Relaxed crystal structures

CaSnAs2 (R-3m), relaxed in r2SCAN+rVV10:
{"group": "R-3m", "cell": {"a": 4.029, "c": 20.666}, "sites": [["Ca", "3a", 0, 0, 0], ["Sn", "3b", 0, 0, 0.5], ["As", "6c", 0, 0, 0.2418]]}

Mg4Zn4Sn7As16 (P-4), relaxed in r2SCAN+rVV10:
{"group": "P-4", "cell": {"a": 8.304, "c": 11.6}, "sites": [["Mg", "4h", 0.2348, 0.2523, 0.7544], ["Zn", "1c", 0.5, 0.5, 0], ["Zn", "1d", 0.5, 0.5, 0.5], ["Zn", "2g", 0, 0.5, 0.5047], ["Sn", "1b", 0, 0, 0.5], ["Sn", "2g", 0, 0.5, -0.0028], ["Sn", "4h", 0.2557, 0.2447, 0.2485], ["As", "4h", -0.0058, 0.2147, 0.899], ["As", "4h", 0.505, 0.7388, 0.8764], ["As", "4h", 0.002, 0.7374, 0.3768], ["As", "4h", 0.5037, 0.2492, 0.3847]]}

Mg4CrZn5Sn6As16 (P-4), relaxed in r2SCAN+rVV10:
{"group": "P-4", "cell": {"a": 8.35, "c": 11.613}, "sites": [["Mg", "4h", 0.2468, 0.2459, 0.7389], ["Zn", "1a", 0, 0, 0], ["Zn", "1c", 0.5, 0.5, 0], ["Zn", "1d", 0.5, 0.5, 0.5], ["Zn", "2g", 0, 0.5, 0.5062], ["Cr", "1b", 0, 0, 0.5], ["Sn", "2g", 0, 0.5, 0.0007], ["Sn", "4h", 0.256, 0.2493, 0.2549], ["As", "4h", 0.003, 0.2387, 0.8771], ["As", "4h", 0.5056, 0.7392, 0.8745], ["As", "4h", -0.0074, 0.7549, 0.3928], ["As", "4h", 0.5023, 0.2516, 0.3885]]}

Mg4MoZn5Sn6As16 (P-4), relaxed in r2SCAN+rVV10:
{"group": "P-4", "cell": {"a": 8.377, "c": 11.627}, "sites": [["Mg", "4h", 0.2435, 0.248, 0.7374], ["Zn", "1a", 0, 0, 0], ["Zn", "1c", 0.5, 0.5, 0], ["Zn", "1d", 0.5, 0.5, 0.5], ["Zn", "2g", 0, 0.5, 0.5139], ["Mo", "1b", 0, 0, 0.5], ["Sn", "2g", 0, 0.5, 0.0016], ["Sn", "4h", 0.268, 0.2475, 0.2501], ["As", "4h", 0.0045, 0.2386, 0.8786], ["As", "4h", 0.5082, 0.74, 0.8735], ["As", "4h", -0.0161, 0.7571, 0.3918], ["As", "4h", 0.5033, 0.2538, 0.3903]]}

MoCu2Zn6Sn7As16 (P-4), relaxed in r2SCAN+rVV10:
{"group": "P-4", "cell": {"a": 8.156, "c": 11.701}, "sites": [["Zn", "4h", 0.2506, 0.2486, 0.751], ["Cu", "1a", 0, 0, 0], ["Cu", "1c", 0.5, 0.5, 0], ["Sn", "1d", 0.5, 0.5, 0.5], ["Zn", "2g", 0, 0.5, 0.4987], ["Mo", "1b", 0, 0, 0.5], ["Sn", "2g", 0, 0.5, -0.0003], ["Sn", "4h", 0.2492, 0.2486, 0.2488], ["As", "4h", 0.0139, 0.2298, 0.8787], ["As", "4h", 0.5128, 0.731, 0.8778], ["As", "4h", 0.0119, 0.7517, 0.3811], ["As", "4h", 0.513, 0.2366, 0.3745]]}

CuSn2As3 (I-4m2), relaxed in r2SCAN+rVV10:
{"group": "I-4m2", "cell": {"a": 4.181, "c": 17.506}, "sites": [["Cu", "2a", 0, 0, 0], ["Sn", "4e", 0, 0, 0.3456], ["As", "4f", 0, 0.5, 0.0642], ["As", "2d", 0, 0.5, 0.75]]}

CuSn2As3 (Cmc21), relaxed in r2SCAN+rVV10:
{"group": "Cmc2_1", "cell": {"a": 4.145, "b": 21.471, "c": 6.852}, "sites": [["Cu", "4a", 0, 0.0555, 0], ["Sn", "4a", 0, 0.7123, -0.0236], ["Sn", "4a", 0, 0.4028, 0.011], ["As", "4a", 0, 0.0446, 0.3457], ["As", "4a", 0, 0.7167, 0.3689], ["As", "4a", 0, 0.4054, 0.3955]]}

LiSn2As3 (Cmc21), relaxed in r2SCAN:
{"group": "Cmc2_1", "cell": {"a": 4.185, "b": 22.316, "c": 6.98}, "sites": [["Li", "4a", 0, 0.0554, 0], ["Sn", "4a", 0, 0.7149, -0.02], ["Sn", "4a", 0, 0.3976, 0.017], ["As", "4a", 0, 0.0541, 0.3632], ["As", "4a", 0, 0.7176, 0.3698], ["As", "4a", 0, 0.3941, 0.3878]]}

MgCuGaSn3As6 (P21), relaxed in r2SCAN:
{"group": "P2_1", "cell": {"a": 8.334, "b": 6.887, "c": 11.044, "beta": 101.02}, "sites": [["Mg", "2a", 0.0232, 0, 0.1089], ["Cu", "2a", 0.5332, 0.014, 0.1063], ["Ga", "2a", 0.2088, 0.0153, 0.7962], ["Sn", "2a", 0.6882, 0.0101, 0.8004], ["Sn", "2a", 0.3537, 0.9813, 0.4296], ["Sn", "2a", 0.8611, 0.9856, 0.4285], ["As", "2a", 0.0183, 0.3771, 0.1191], ["As", "2a", 0.5382, 0.3598, 0.093], ["As", "2a", 0.3593, 0.3748, 0.4367], ["As", "2a", 0.8552, 0.3777, 0.4261], ["As", "2a", 0.2162, 0.3703, 0.7952], ["As", "2a", 0.6795, 0.3925, 0.7998]]}

MgCuGaSn3As6 (P21), relaxed in r2SCAN+rVV10:
{"group": "P2_1", "cell": {"a": 8.296, "b": 6.861, "c": 10.992, "beta": 101.02}, "sites": [["Mg", "2a", 0.0228, 0, 0.1077], ["Cu", "2a", 0.5338, 0.016, 0.1063], ["Ga", "2a", 0.2087, 0.0166, 0.7961], ["Sn", "2a", 0.6872, 0.0118, 0.8005], ["Sn", "2a", 0.3533, 0.9829, 0.4288], ["Sn", "2a", 0.8613, 0.987, 0.4285], ["As", "2a", 0.019, 0.3768, 0.1204], ["As", "2a", 0.5388, 0.3607, 0.0925], ["As", "2a", 0.3597, 0.3766, 0.4366], ["As", "2a", 0.8549, 0.3792, 0.4258], ["As", "2a", 0.2162, 0.3713, 0.7956], ["As", "2a", 0.6795, 0.3943, 0.801]]}

MgCuGaSn3As6 (P-42m), relaxed in r2SCAN+rVV10:
{"group": "P-42m", "cell": {"a": 5.873, "c": 17.678}, "sites": [["Mg", "1a", 0, 0, 0], ["Mg", "1d", 0.5, 0.5, 0], ["Cu", "2g", 0, 0, 0.3373], ["Ga", "2h", 0.5, 0.5, 0.3383], ["Sn", "4m", 0, 0.5, 0.1759], ["Sn", "2f", 0.5, 0, 0.5], ["As", "4n", 0.2489, 0.2489, 0.0866], ["As", "4n", 0.2427, 0.2427, 0.7325], ["As", "4n", 0.241, 0.241, 0.4085]]}

MgCuGaSn3As6 (P3m1), relaxed in r2SCAN+rVV10:
{"group": "P3m1", "cell": {"a": 4.017, "c": 19.508}, "sites": [["Sn", "1a", 0, 0, 0], ["As", "1b", "1/3", "2/3", 0.0795], ["Mg", "1c", "2/3", "1/3", 0.1594], ["As", "1a", 0, 0, 0.2455], ["Cu", "1b", "1/3", "2/3", 0.2191], ["Ga", "1a", 0, 0, 0.3702], ["As", "1b", "1/3", "2/3", 0.4211], ["Sn", "1c", "2/3", "1/3", 0.5218], ["As", "1a", 0, 0, 0.6097], ["Sn", "1b", "1/3", "2/3", 0.6895], ["As", "1c", "2/3", "1/3", 0.8142], ["As", "1b", "1/3", "2/3", 0.8757]]}

MgCuGaSn3As6 (P3m1), relaxed in r2SCAN+rVV10:
{"group": "P3m1", "cell": {"a": 3.96, "c": 19.789}, "sites": [["Sn", "1a", 0, 0, 0], ["As", "1b", "1/3", "2/3", 0.0797], ["Mg", "1c", "2/3", "1/3", 0.1561], ["As", "1a", 0, 0, 0.2449], ["Ga", "1b", "1/3", "2/3", 0.3014], ["Cu", "1a", 0, 0, 0.375], ["As", "1b", "1/3", "2/3", 0.4265], ["Sn", "1c", "2/3", "1/3", 0.5126], ["As", "1a", 0, 0, 0.6058], ["Sn", "1b", "1/3", "2/3", 0.6827], ["As", "1c", "2/3", "1/3", 0.8134], ["As", "1b", "1/3", "2/3", 0.8767]]}
